Relaxed surfaces of CuAgSb2Li4 (P-4m2)

Miller indices refer to the conventional cell with roughly a = 4.5 Å, c = 6.4 Å. A slab's termination, or an adsorbate's site, needn't be the most stable one. Unless it was free, the lattice is the bulk crystal's, which may come from another functional.

A (101) slab (6 Ag, 6 Cu, 24 Li and 12 Sb atoms), relaxed in r2SCAN+rVV10 with the first 20 atoms held:
48
Lattice="7.9122 0 0 0 9.0512 0 0 0 25.5367" pbc="T T F"
Li 5.294 0 10.912
Li 5.294 4.526 10.912
Li 1.471 2.263 11.005
Li 1.471 6.788 11.005
Cu 2.735 0 11.887
Ag 6.691 2.263 11.887
Cu 2.735 4.526 11.887
Ag 6.691 6.788 11.887
Sb 3.984 2.263 12.757
Sb 3.984 6.788 12.757
Sb 0.192 0 12.872
Sb 0.192 4.526 12.872
Li 5.397 0 13.743
Li 1.441 2.263 13.743
Li 5.397 4.526 13.743
Li 1.441 6.788 13.743
Li 2.705 0 14.624
Li 2.705 4.526 14.624
Li 6.794 2.263 14.717
Li 6.794 6.788 14.717
Li 7.886 0 7.409
Li 4.039 2.288 7.41
Li 4.039 6.764 7.41
Ag 1.343 2.297 8.388
Ag 1.343 6.754 8.388
Cu 5.326 0 8.458
Cu 5.346 4.526 8.479
Sb 6.56 2.247 8.746
Sb 6.56 6.804 8.746
Sb 2.774 0 8.804
Sb 2.822 4.526 8.975
Li 0.051 4.526 9.795
Li 4.046 2.241 10.048
Li 4.046 6.81 10.048
Li 0.05 0 10.084
Cu 0.183 4.526 15.413
Cu 0.139 0 15.721
Ag 4.073 2.311 15.699
Ag 4.073 6.74 15.699
Sb 5.46 0 16.424
Sb 1.356 2.315 16.529
Sb 5.654 4.526 16.535
Sb 1.356 6.736 16.529
Li 3.043 4.526 17.32
Li 2.792 0 17.359
Li 6.638 2.078 17.477
Li 6.638 6.973 17.477
Li 0.206 4.526 17.848

A (112) slab (5 Ag, 5 Cu, 20 Li and 10 Sb atoms), relaxed in r2SCAN+rVV10:
40
Lattice="6.4002 0 0 0 9.1151 0 0 0 23.6548" pbc="T T F"
Sb 1.793 9.098 6.909
Li 0.27 6.961 7.016
Li 0.272 2.264 7.161
Li 4.625 9.091 7.309
Sb 1.526 4.684 7.397
Ag 3.022 2.358 7.543
Li 4.818 4.663 7.505
Cu 2.923 6.883 7.696
Ag 0.171 0.109 9.325
Sb 4.881 6.891 9.408
Li 3.065 0.054 9.466
Sb 4.866 2.41 9.585
Li 3.197 4.679 9.606
Li 1.534 2.508 9.711
Cu 6.383 4.627 9.707
Li 1.428 6.782 9.66
Li 4.813 0.176 11.699
Sb 1.611 0.147 11.819
Cu 3.222 2.374 11.827
Li 6.399 2.374 11.827
Sb 1.611 4.602 11.836
Ag 3.271 6.932 11.827
Li 6.306 6.932 11.827
Li 4.813 4.573 11.955
Cu 6.383 0.122 13.948
Li 1.534 2.241 13.944
Li 3.197 0.07 14.049
Li 1.428 7.081 13.995
Sb 4.866 2.338 14.07
Li 3.065 4.695 14.188
Sb 4.881 6.973 14.246
Ag 0.171 4.64 14.33
Cu 2.923 6.98 15.958
Li 4.818 0.085 16.15
Ag 3.022 2.39 16.112
Sb 1.526 0.064 16.258
Li 4.625 4.773 16.345
Li 0.272 2.485 16.493
Li 0.27 6.903 16.639
Sb 1.793 4.766 16.746

A (101) slab (3 Ag, 3 Cu, 12 Li and 6 Sb atoms), relaxed in r2SCAN+rVV10 with the first 10 atoms held:
24
Lattice="4.5256 0 0 0 7.9122 0 0 0 25.444" pbc="T T F"
Li 0 5.294 10.82
Li 2.263 1.471 10.912
Cu 0 2.735 11.794
Ag 2.263 6.691 11.794
Sb 2.263 3.984 12.665
Sb 0 0.192 12.779
Li 2.263 1.441 13.65
Li 0 5.397 13.65
Li 0 2.705 14.532
Li 2.263 6.794 14.624
Li 2.263 4.045 7.398
Ag 2.263 1.33 8.356
Cu 0 5.336 8.453
Sb 2.263 6.546 8.771
Sb 0 2.803 8.909
Li 0 0.037 9.576
Li 2.263 4.046 9.975
Cu 0 0.14 15.344
Ag 2.263 4.053 15.561
Sb 0 5.575 16.421
Sb 2.263 1.329 16.56
Li 0 2.996 17.264
Li 2.263 6.455 17.37
Li 0 0.162 17.8

A (100) slab (3 Ag, 3 Cu, 12 Li and 6 Sb atoms), relaxed in r2SCAN+rVV10 with the first 8 atoms held:
24
Lattice="4.5256 0 0 0 6.4902 0 0 0 25.714" pbc="T T F"
Cu 0 0 11.726
Sb 2.263 1.522 11.726
Li 0 3.245 11.726
Li 2.263 4.949 11.726
Li 2.263 0 13.988
Li 0 1.541 13.988
Ag 2.263 3.245 13.988
Sb 0 4.968 13.988
Sb 2.263 1.475 7.007
Li 0 2.953 7.169
Li 2.263 5.071 7.283
Cu 0 0.291 7.596
Li 2.263 0.09 9.41
Ag 2.263 3.178 9.384
Sb 0 4.916 9.419
Li 0 1.654 9.648
Cu 0 6.471 16.14
Li 0 3.303 16.219
Sb 2.263 1.477 16.323
Li 2.263 5.138 16.363
Li 0 1.453 18.283
Ag 2.263 3.37 18.288
Sb 0 4.986 18.481
Li 2.263 5.869 19.552

A (201) slab (5 Ag, 5 Cu, 20 Li and 10 Sb atoms), relaxed in r2SCAN+rVV10 with the first 16 atoms held:
40
Lattice="4.5256 0 0 0 13.7467 0 0 0 25.6442" pbc="T T F"
Cu 0 4.638 10.966
Li 2.263 11.512 10.966
Sb 2.263 6.076 11.467
Li 0 12.967 11.473
Ag 2.263 0.829 12.034
Li 0 7.703 12.034
Sb 0 2.456 12.601
Li 2.263 9.311 12.595
Li 2.263 3.894 13.103
Cu 0 10.767 13.103
Li 0 5.349 13.61
Sb 2.263 12.204 13.604
Li 0 0.084 14.171
Ag 2.263 6.958 14.171
Li 2.263 1.693 14.732
Sb 0 8.584 14.738
Li 0 0.938 7.426
Ag 2.263 2.44 8.143
Sb 0 3.966 8.316
Li 2.263 10.703 8.425
Li 2.263 5.353 8.509
Sb 2.263 13.571 8.966
Cu 0 12.311 9.085
Li 0 6.809 9.435
Li 0 1.658 9.976
Ag 2.263 8.395 10
Sb 0 9.986 10.254
Li 2.263 3.339 10.581
Cu 0 3.154 15.278
Li 2.263 10.157 15.344
Li 0 11.766 15.713
Sb 2.263 4.578 15.758
Li 0 5.969 16.263
Ag 2.263 13.038 16.545
Sb 0 0.931 16.783
Li 2.263 8.03 16.794
Cu 0 9.718 17.098
Li 2.263 2.35 17.489
Sb 2.263 10.582 18.054
Li 0 12.276 18.432
